Relaxed structures from a DFT study of Cl on O's site in a stack of amorphous SiO2 between Mo(110) electrodes with 1.8 more O per nm²

They can include metastable forms and reference structures, such as a clean host or a free molecule. Learned potentials proposed many of the starting structures, and made any amorphous part.

A periodic cell (Mo80O88Si42), relaxed in r2SCAN:
210
Lattice="10.3305 0 0 -0.961 10.8722 0 0.6395 -0.0669 28.3016" pbc="T T T"
Mo 0.242 2.437 0.031
Mo 0.132 5.13 0.013
Mo 2.954 1.712 0.114
Mo 8.002 3.086 0.085
Mo 5.339 3.75 0.09
Mo 2.785 4.271 0.091
Mo 7.753 5.859 0.138
Mo 5.125 6.427 0.082
Mo 2.449 7.176 0.094
Mo -0.085 7.768 0.13
Mo 7.38 8.545 0.09
Mo -0.452 10.679 0.08
Mo 8.155 0.448 0.164
Mo 2.109 9.856 0.208
Mo 3.881 5.438 2.23
Mo 8.91 6.776 2.246
Mo 6.234 7.485 2.226
Mo 8.676 9.498 2.227
Mo 6.016 10.231 2.234
Mo 3.427 10.851 2.205
Mo 1.674 0.708 2.312
Mo 9.372 1.363 2.258
Mo 6.732 2.077 2.282
Mo 4.143 2.704 2.283
Mo 1.454 3.402 2.26
Mo 9.145 4.079 2.27
Mo 6.519 4.756 2.271
Mo 1.222 6.103 2.291
Mo 3.632 8.145 2.265
Mo 0.985 8.852 2.279
Mo 8.191 0.355 4.485
Mo 5.556 1.027 4.509
Mo 2.899 1.689 4.501
Mo 0.235 2.415 4.541
Mo 7.967 3.05 4.509
Mo 5.304 3.74 4.519
Mo 2.667 4.406 4.507
Mo 0.019 5.096 4.524
Mo 7.707 5.762 4.507
Mo 5.062 6.452 4.482
Mo 2.438 7.116 4.49
Mo -0.225 7.814 4.49
Mo 7.466 8.498 4.466
Mo 4.832 9.166 4.48
Mo 2.191 9.849 4.495
Mo -0.47 10.569 4.516
Mo 4.347 -0.002 6.674
Mo 1.643 0.707 6.739
Mo 6.5 4.714 6.734
Mo 8.892 6.816 6.712
Mo 6.295 7.463 6.699
Mo 3.626 8.114 6.719
Mo 0.999 8.843 6.666
Mo 8.657 9.535 6.727
Mo 6.022 10.153 6.698
Mo 9.34 1.371 6.829
Mo 6.728 2.014 6.781
Mo 4.065 2.712 6.76
Mo 1.432 3.366 6.761
Mo 9.104 4.074 6.841
Mo 3.834 5.422 6.757
Mo 1.203 6.096 6.755
Mo 5.141 6.422 8.789
Mo 4.819 9.212 8.822
Mo 2.182 9.87 8.774
Mo 8.212 0.358 8.895
Mo 5.648 0.945 8.876
Mo 2.944 1.622 8.919
Mo -0.007 5.109 8.858
Mo -0.271 7.835 8.856
Mo -0.402 10.393 8.922
Mo 2.482 4.383 9.001
Mo 2.45 7.264 8.977
Mo 7.354 8.54 8.967
Mo 5.247 3.743 9.056
Mo 7.611 5.738 9.09
Mo 0.206 2.432 9.158
Mo 7.912 3.228 9.243
O 4.545 2.068 10.085
O 1.915 2.767 10.179
O 9.369 6.339 10.341
O 9.773 0.513 10.424
O 4.033 7 10.503
Si 1.118 8.751 10.803
Si 4.16 5.388 10.903
O 7.08 8.315 10.894
O 9.356 3.143 11.014
Si 6.604 4.488 11.237
O 2.583 5.063 11.292
O 1.654 9.931 11.808
Si 9.8 6.567 11.928
O 0.615 7.69 11.972
Si 9.677 0.406 12.075
O 5.269 5.098 12.072
O 0.173 5.189 12.436
Si 7.594 8.443 12.405
O 8.541 9.754 12.541
O 0.735 0.947 12.65
O 8.489 1.361 12.635
Si 8.783 2.987 12.582
O 7.444 3.909 12.55
Si 1.732 4.724 12.628
O 8.495 7.101 12.736
O 3.989 9.818 12.891
O 1.974 3.188 13.023
Si 2.422 10.117 13.204
O 6.37 8.64 13.438
Si 1.767 1.695 13.62
O 3.103 0.783 13.689
O 2.388 5.655 13.752
Si 5.073 9.388 14.024
O 9.517 3.28 14.072
O 1.953 9.094 14.396
O 5.4 10.793 14.754
O 4.353 8.356 15.042
O 1.144 1.898 15.108
O 5.49 2.491 15.287
Si 2.372 5.366 15.341
Si 0.117 3.128 15.443
Si 2.822 8.357 15.571
O 1.04 4.475 15.688
O 3.765 4.6 15.671
Si 6.252 1.127 15.791
O 2.319 6.862 15.972
O 7.759 1.462 16.214
Si 4.956 3.691 16.261
O 6.286 4.53 16.733
O 9.721 2.782 16.886
O 2.75 9.258 16.909
O 5.498 0.671 17.15
O 5.211 6.844 17.321
Si 8.709 1.625 17.493
O 4.318 3.011 17.59
O 0.351 9.792 17.738
O 9.461 0.236 17.817
Si 6.383 5.754 17.788
O 7.93 6.227 18.029
Si 1.906 10.025 18.032
O 3.138 0.744 18.155
Si 4.543 1.523 18.151
Si 9.387 10.07 18.653
Si 4.45 6.67 18.782
O 8.676 8.623 18.835
O 7.835 1.862 18.884
O 2.88 6.239 18.883
O 0.165 6.653 19.092
Si 8.893 7.037 19.095
O 5.561 5.511 19.221
O 4.707 8.052 19.541
O 2.284 9.426 19.464
O 5.277 1.601 19.591
Si 1.575 6.329 19.887
Si 6.797 1.18 19.972
O 5.862 10.418 20.002
O 9.801 10.712 20.095
O 8.319 6.708 20.567
O 1.394 4.941 20.707
Si 5.214 9.083 20.659
O 1.967 7.429 21.015
Si 2.351 9.005 21.006
O 7.089 1.664 21.491
O 6.387 8.372 21.51
O 3.857 9.351 21.541
Si -0.184 10.541 21.677
Si 7.345 7.087 21.781
O 1.217 9.756 21.863
Si 1.27 4.382 22.216
O 6.447 5.825 22.184
O 10.273 3.442 22.333
O 8.862 9.771 22.298
O 0.998 1.048 22.486
O 2.519 3.394 22.623
Si 7.388 1.545 23.069
O 8.218 7.433 23.1
Si 10.338 2.084 23.237
O 8.954 1.255 23.315
O 4.89 4.194 23.263
O 1.236 5.597 23.297
Si 5.765 5.497 23.598
Si 8.396 8.949 23.606
O 7.199 2.97 23.777
O 6.479 0.455 23.857
Si 3.56 3.528 23.855
O 4.834 6.69 24.127
O 7.06 9.369 24.422
O 9.663 9.029 24.617
O 0.441 2.549 24.736
O 4.35 9.104 24.747
O 3.98 2.242 24.753
O 6.849 5.239 24.799
O 2.943 4.549 24.941
Si 1.758 5.642 24.853
Si 5.658 10.076 24.892
O 2.44 7.125 25.11
Si 7.227 3.72 25.189
Si 4.026 7.576 25.198
O 0.468 5.067 25.726
O 8.635 3.549 25.988
O 6.045 3.116 26.148
Si 10.352 3.445 26.07
Si 9.754 8.959 26.195
Si 4.5 2.367 26.328
O 5.709 10.459 26.478
O 4.589 7.425 26.758
O 0.896 9.247 26.833
O 9.259 7.543 26.879
O 8.811 10.059 26.987
O 2.476 5.53 27.265
Mo 5.508 9.078 28.17
Mo 6.15 0.845 28.263
